Relaxed surfaces of Cs4RbSiAs2Bi (P21/m)

Miller indices refer to the conventional cell with roughly a = 9.6 Å, b = 5.8 Å, c = 13.9 Å, beta = 101.0°. A slab's termination, or an adsorbate's site, needn't be the most stable one. Unless it was free, the lattice is the bulk crystal's, which may come from another functional.

A (10-1) slab (8 As, 4 Bi, 16 Cs, 4 Rb and 4 Si atoms), relaxed in r2SCAN:
36
Lattice="5.8039 0 0 0 15.3863 0 0 0 32.7596" pbc="T T F"
Cs 1.451 6.942 8.593
Cs 1.451 11.085 8.56
Cs 1.451 2.893 9.636
As 4.353 9.1 9.809
As 4.353 5.111 10.391
Bi 1.451 14.406 10.389
Si 4.353 7.274 11.175
Rb 4.353 1.243 11.419
Cs 4.353 12.395 12.058
Cs 1.451 9.821 12.43
Rb 1.451 5.398 12.525
Si 1.451 14.94 12.962
As 1.451 1.795 13.501
Bi 4.353 7.639 13.815
Cs 4.353 3.799 14.452
As 1.451 13.264 14.522
Cs 4.353 0.016 15.441
Cs 4.353 10.933 16.044
Cs 1.451 6.707 16.716
Cs 1.451 2.237 17.319
As 4.353 4.375 18.238
Cs 1.451 13.841 18.307
Bi 1.451 10.001 18.944
As 4.353 0.458 19.258
Si 4.353 2.7 19.797
Rb 4.353 12.242 20.235
Cs 4.353 7.819 20.33
Cs 1.451 5.244 20.701
Rb 1.451 1.01 21.34
Si 1.451 10.366 21.585
Bi 4.353 3.233 22.371
As 1.451 12.529 22.368
As 1.451 8.54 22.951
Cs 4.353 14.747 23.123
Cs 4.353 6.554 24.199
Cs 4.353 10.698 24.167

A (101) slab (8 As, 4 Bi, 16 Cs, 4 Rb and 4 Si atoms), relaxed in r2SCAN:
36
Lattice="5.8039 0 0 0 18.4393 0 0 0 29.6409" pbc="T T F"
Cs 4.353 5.112 7.815
Cs 1.451 10.852 8.63
As 4.353 8.449 9.011
Rb 4.353 1.196 9.188
As 1.451 3.396 9.529
Cs 4.353 15.552 9.897
Cs 1.451 6.985 10.65
Si 4.353 9.439 11.037
Bi 1.451 17.898 11.057
Bi 4.353 12.105 11.165
Si 1.451 2.103 11.423
Cs 4.353 4.614 11.829
As 4.353 8.272 13.004
Rb 1.451 10.344 13.036
As 1.451 2.939 13.549
Cs 1.451 14.715 13.495
Cs 4.353 0.362 13.586
Cs 1.451 6.763 14.556
Cs 4.353 11.676 15.085
Cs 4.353 3.725 16.146
As 4.353 15.501 16.092
Cs 1.451 18.077 16.055
Rb 4.353 8.096 16.605
As 1.451 10.168 16.636
Cs 1.451 13.825 17.812
Si 4.353 16.336 18.218
Bi 1.451 6.335 18.476
Bi 4.353 0.541 18.584
Si 1.451 9 18.604
Cs 4.353 11.454 18.991
Cs 1.451 2.887 19.744
As 4.353 15.043 20.112
Rb 1.451 17.244 20.453
As 1.451 9.991 20.63
Cs 4.353 7.587 21.011
Cs 1.451 13.328 21.826

A (102) slab (12 As, 6 Bi, 24 Cs, 6 Rb and 6 Si atoms), relaxed in r2SCAN with the first 34 atoms held:
54
Lattice="5.8039 0 0 0 25.9068 0 0 0 34.1579" pbc="T T F"
Rb 1.451 1.368 12.624
As 4.353 25.184 12.744
Cs 4.353 21.365 13.18
Cs 1.451 9.653 13.299
Si 1.451 18.879 13.314
Bi 1.451 16.229 13.461
As 4.353 7.095 13.846
Cs 4.353 3.257 14.348
Cs 1.451 23.988 14.7
As 1.451 20.15 15.203
Bi 4.353 11.016 15.588
Si 4.353 8.366 15.735
Cs 4.353 17.592 15.749
Cs 1.451 5.88 15.869
As 1.451 2.062 16.304
Rb 4.353 25.877 16.425
Cs 1.451 13.857 16.593
Cs 4.353 21.578 17.564
Rb 1.451 9.557 17.733
As 4.353 7.466 17.853
Cs 4.353 3.648 18.289
Si 1.451 1.161 18.423
Cs 1.451 17.842 18.409
Bi 1.451 24.419 18.57
As 4.353 15.284 18.955
Cs 4.353 11.447 19.458
Cs 1.451 6.27 19.81
As 1.451 2.433 20.312
Bi 4.353 19.206 20.697
Si 4.353 16.556 20.844
Cs 4.353 25.782 20.859
Cs 1.451 14.069 20.978
As 1.451 10.251 21.414
Rb 4.353 8.16 21.534
Cs 1.451 1.272 8.053
As 4.353 24.838 8.78
Cs 4.353 21.191 9.109
Bi 4.353 2.862 10.466
Si 4.353 0.204 10.637
Cs 1.451 23.65 10.712
Cs 1.451 5.484 11.227
Rb 4.353 17.583 11.246
As 1.451 19.808 11.205
Cs 4.353 13.759 12.872
Cs 1.451 21.676 21.286
Cs 4.353 4.044 22.931
Rb 1.451 17.852 22.912
As 4.353 15.626 22.953
Cs 4.353 11.784 23.446
Si 1.451 9.324 23.521
Bi 1.451 6.666 23.692
Cs 1.451 14.243 25.049
As 1.451 10.597 25.378
Cs 4.353 8.256 26.105
